Relaxed structures: Pmc21 AlGaN2(010) [wurtzite (10-10)] on Pnnm InS(101)

4 cells of AlGaN2(010) on 1 of InS(101), with [10-1] along [10-1]; the film is strained by +3.0% and −2.8% in the plane and +0.3% along its normal. The learned potential PET-MAD placed the film on the substrate, for up to three pairs of terminations. DFT then relaxed up to 6 Å on each side of the interface, with the rest of the substrate held and the rest of the film rigid, and the same atoms of each slab alone.

The interface (32 Al, 32 Ga, 32 In, 64 N and 32 S atoms), relaxed in r2SCAN+rVV10:
192
Lattice="5.9813 0 0 0 10.6999 0 0 0 56" pbc="T T F"
S 3.587 1.556 6.607
S 0.596 3.794 6.565
S 0.738 7.026 6.676
S 3.728 9.033 6.679
In 3.274 6.56 6.814
In 0.283 9.495 6.808
In 1.133 1.46 6.977
In 4.133 3.897 6.973
In 0.435 6.563 9.205
In 3.429 9.486 9.213
S 0.762 1.569 9.573
S 3.756 3.79 9.573
S 3.869 7.008 9.581
S 0.878 9.044 9.578
In 4.206 1.359 9.864
In 1.222 3.999 9.875
In 3.679 6.625 12.138
In 0.689 9.425 12.138
S 4.036 1.636 12.453
S 1.046 3.714 12.453
S 1.173 6.986 12.565
S 4.163 9.064 12.565
In 1.529 1.275 12.879
In 4.52 4.075 12.879
In 1.065 6.625 15.105
In 4.056 9.425 15.105
S 1.422 1.636 15.419
S 4.413 3.714 15.419
S 4.54 6.986 15.531
S 1.549 9.064 15.531
In 4.896 1.275 15.846
In 1.906 4.075 15.846
In 4.432 6.625 18.072
In 1.442 9.425 18.072
S 4.789 1.636 18.386
S 1.798 3.714 18.386
S 1.925 6.986 18.498
S 4.916 9.064 18.498
In 2.282 1.275 18.813
In 5.273 4.075 18.813
In 1.818 6.625 21.039
In 4.809 9.425 21.039
S 2.175 1.636 21.353
S 5.165 3.714 21.353
S 5.292 6.986 21.465
S 2.301 9.064 21.465
In 5.649 1.275 21.779
In 2.658 4.075 21.779
In 2.197 9.321 23.999
In 5.152 6.685 24.059
S 5.48 1.646 24.31
S 2.554 3.68 24.314
S 2.676 6.953 24.507
In 2.914 1.217 24.65
In 0.052 4.104 24.561
S 5.748 9.042 24.606
S 5.963 3.691 27.149
In 2.347 6.718 27.245
S 2.744 1.673 27.305
In 5.942 9.35 27.287
In 5.324 1.296 27.399
In 3.415 4.204 27.444
S 5.812 6.771 27.376
S 3.267 9.086 27.439
Ga 2.353 0.181 29.508
Ga 5.415 5.652 29.532
N 0.725 9.858 29.535
N 5.264 1.823 29.611
N 3.807 4.54 29.612
N 2.24 7.157 29.614
Ga 3.782 8.264 29.631
Ga 0.833 2.887 29.693
Al 3.953 2.87 30.423
Al 0.941 8.217 30.402
Al 5.44 0.177 30.455
N 2.286 1.912 30.46
N 0.801 4.621 30.46
Al 2.481 5.553 30.453
N 5.239 7.315 30.498
N 3.756 9.988 30.506
N 0.06 0.548 32.217
N 4.539 3.224 32.204
Al 0.177 4.242 32.248
N 3.046 5.899 32.231
N 1.539 8.582 32.198
Al 1.685 1.546 32.251
Al 4.661 6.913 32.256
Al 3.16 9.59 32.259
N 2.978 0.537 33.147
N 1.476 3.205 33.126
N 5.965 5.886 33.134
N 4.461 8.562 33.143
Ga 4.683 1.545 33.157
Ga 3.183 4.217 33.16
Ga 1.686 6.904 33.152
Ga 0.188 9.564 33.159
Ga 2.427 0.213 34.979
N 5.216 1.863 35.002
Ga 0.931 2.888 34.979
N 3.72 4.538 35.002
Ga 5.418 5.563 34.979
N 2.225 7.213 35.002
Ga 3.922 8.238 34.979
N 0.73 9.888 35.002
Al 5.416 0.211 35.893
N 2.284 1.893 35.938
Al 3.921 2.886 35.893
N 0.789 4.567 35.938
Al 2.425 5.561 35.893
N 5.275 7.242 35.938
Al 0.93 8.236 35.893
N 3.779 9.918 35.938
N 0.041 0.556 37.645
N 4.527 3.231 37.645
N 3.032 5.906 37.645
N 1.537 8.581 37.645
Al 1.679 1.549 37.692
Al 0.183 4.224 37.692
Al 4.669 6.899 37.692
Al 3.174 9.574 37.692
N 2.973 0.527 38.583
Ga 4.671 1.552 38.606
N 1.478 3.202 38.583
Ga 3.175 4.227 38.606
N 5.964 5.877 38.583
Ga 1.68 6.902 38.606
N 4.468 8.552 38.583
Ga 0.185 9.576 38.606
Ga 2.427 0.213 40.429
Ga 0.931 2.888 40.429
Ga 5.418 5.563 40.429
Ga 3.922 8.238 40.429
N 5.216 1.863 40.452
N 3.72 4.538 40.452
N 2.225 7.213 40.452
N 0.73 9.888 40.452
Al 5.416 0.211 41.343
Al 3.921 2.886 41.343
Al 2.425 5.561 41.343
Al 0.93 8.236 41.343
N 2.284 1.893 41.388
N 0.789 4.567 41.388
N 5.275 7.242 41.388
N 3.779 9.918 41.388
N 0.041 0.556 43.095
Al 1.679 1.549 43.142
N 4.527 3.231 43.095
Al 0.183 4.224 43.142
N 3.032 5.906 43.095
Al 4.669 6.899 43.142
N 1.537 8.581 43.095
Al 3.174 9.574 43.142
N 2.973 0.527 44.033
N 1.478 3.202 44.033
N 5.964 5.877 44.033
N 4.468 8.552 44.033
Ga 4.671 1.552 44.056
Ga 3.175 4.227 44.056
Ga 1.68 6.902 44.056
Ga 0.185 9.576 44.056
Ga 2.441 0.224 45.888
N 5.227 1.865 45.9
Ga 0.946 2.899 45.888
N 3.731 4.54 45.9
Ga 5.432 5.574 45.888
N 2.236 7.215 45.9
Ga 3.937 8.249 45.888
N 0.741 9.89 45.9
Al 5.408 0.204 46.744
Al 3.913 2.879 46.744
Al 2.417 5.554 46.744
Al 0.922 8.229 46.744
N 2.284 1.899 46.834
N 0.789 4.574 46.834
N 5.275 7.249 46.834
N 3.779 9.924 46.834
N 0.057 0.565 48.557
N 4.543 3.24 48.557
N 3.048 5.915 48.557
N 1.553 8.59 48.557
Al 1.692 1.559 48.666
Al 0.197 4.234 48.666
Al 4.683 6.909 48.666
Al 3.188 9.584 48.666
Ga 4.509 1.459 49.218
Ga 3.013 4.134 49.218
Ga 1.518 6.809 49.218
Ga 0.023 9.484 49.218
N 2.978 0.527 49.439
N 1.483 3.202 49.439
N 5.969 5.877 49.439
N 4.473 8.552 49.439

The strained slab of Pmc21 AlGaN2(010) [wurtzite (10-10)] alone (32 Al, 32 Ga and 64 N atoms), relaxed in r2SCAN+rVV10:
128
Lattice="5.9813 0 0 0 10.6999 0 0 0 33.6" pbc="T T F"
N 5.256 1.857 6.876
N 3.761 4.532 6.875
N 2.265 7.207 6.875
N 0.77 9.882 6.876
Ga 2.302 0.113 7.087
Ga 0.806 2.788 7.087
Ga 5.292 5.463 7.087
Ga 3.797 8.138 7.087
Al 5.462 0.212 7.645
Al 3.967 2.887 7.645
Al 2.472 5.562 7.645
Al 0.977 8.237 7.645
N 2.33 1.89 7.758
N 0.835 4.565 7.758
N 5.321 7.24 7.758
N 3.826 9.915 7.758
N 0.065 0.548 9.487
N 4.551 3.223 9.487
N 3.055 5.898 9.487
N 1.56 8.573 9.487
Al 1.696 1.529 9.568
Al 0.2 4.204 9.568
Al 4.686 6.879 9.568
Al 3.191 9.554 9.568
N 3.004 0.512 10.421
Ga 4.704 1.546 10.429
N 1.509 3.187 10.421
Ga 3.209 4.221 10.429
N 0.014 5.862 10.421
Ga 1.714 6.896 10.429
N 4.5 8.537 10.421
Ga 0.218 9.571 10.429
Ga 2.449 0.2 12.263
N 5.238 1.851 12.286
Ga 0.954 2.875 12.263
N 3.743 4.525 12.286
Ga 5.44 5.55 12.263
N 2.248 7.2 12.286
Ga 3.945 8.225 12.263
N 0.752 9.875 12.286
Al 5.439 0.198 13.177
N 2.307 1.88 13.223
Al 3.943 2.873 13.177
N 0.811 4.555 13.223
Al 2.448 5.548 13.177
N 5.297 7.23 13.223
Al 0.953 8.223 13.177
N 3.802 9.905 13.223
N 0.064 0.543 14.93
N 4.55 3.218 14.93
N 3.054 5.893 14.93
N 1.559 8.568 14.93
Al 1.701 1.536 14.977
Al 0.206 4.211 14.977
Al 4.692 6.886 14.977
Al 3.196 9.561 14.977
N 2.996 0.514 15.867
Ga 4.693 1.539 15.891
N 1.5 3.189 15.867
Ga 3.198 4.214 15.891
N 0.005 5.864 15.867
Ga 1.702 6.889 15.891
N 4.491 8.539 15.867
Ga 0.207 9.564 15.891
Ga 2.449 0.2 17.713
N 5.238 1.851 17.736
Ga 0.954 2.875 17.713
N 3.743 4.525 17.736
Ga 5.44 5.55 17.713
N 2.248 7.2 17.736
Ga 3.945 8.225 17.713
N 0.752 9.875 17.736
Al 5.439 0.198 18.627
Al 3.943 2.873 18.627
Al 2.448 5.548 18.627
Al 0.953 8.223 18.627
N 2.307 1.88 18.673
N 0.811 4.555 18.673
N 5.297 7.23 18.673
N 3.802 9.905 18.673
N 0.064 0.543 20.38
Al 1.701 1.536 20.427
N 4.55 3.218 20.38
Al 0.206 4.211 20.427
N 3.054 5.893 20.38
Al 4.692 6.886 20.427
N 1.559 8.568 20.38
Al 3.196 9.561 20.427
N 2.996 0.514 21.317
Ga 4.693 1.539 21.341
N 1.5 3.189 21.317
Ga 3.198 4.214 21.341
N 0.005 5.864 21.317
Ga 1.702 6.889 21.341
N 4.491 8.539 21.317
Ga 0.207 9.564 21.341
Ga 2.464 0.211 23.172
N 5.249 1.852 23.184
Ga 0.968 2.886 23.172
N 3.754 4.527 23.184
Ga 5.454 5.561 23.172
N 2.259 7.202 23.184
Ga 3.959 8.236 23.172
N 0.763 9.877 23.184
Al 5.43 0.191 24.028
Al 3.935 2.866 24.028
Al 2.44 5.541 24.028
Al 0.944 8.216 24.028
N 2.307 1.886 24.119
N 0.811 4.561 24.119
N 5.297 7.236 24.119
N 3.802 9.911 24.119
N 0.08 0.552 25.841
N 4.566 3.227 25.841
N 3.07 5.902 25.841
N 1.575 8.577 25.841
Al 1.715 1.546 25.951
Al 0.219 4.221 25.951
Al 4.705 6.896 25.951
Al 3.21 9.571 25.951
Ga 4.531 1.446 26.503
Ga 3.036 4.121 26.503
Ga 1.541 6.796 26.503
Ga 0.045 9.471 26.503
N 3 0.514 26.724
N 1.505 3.189 26.724
N 0.01 5.864 26.724
N 4.496 8.539 26.724
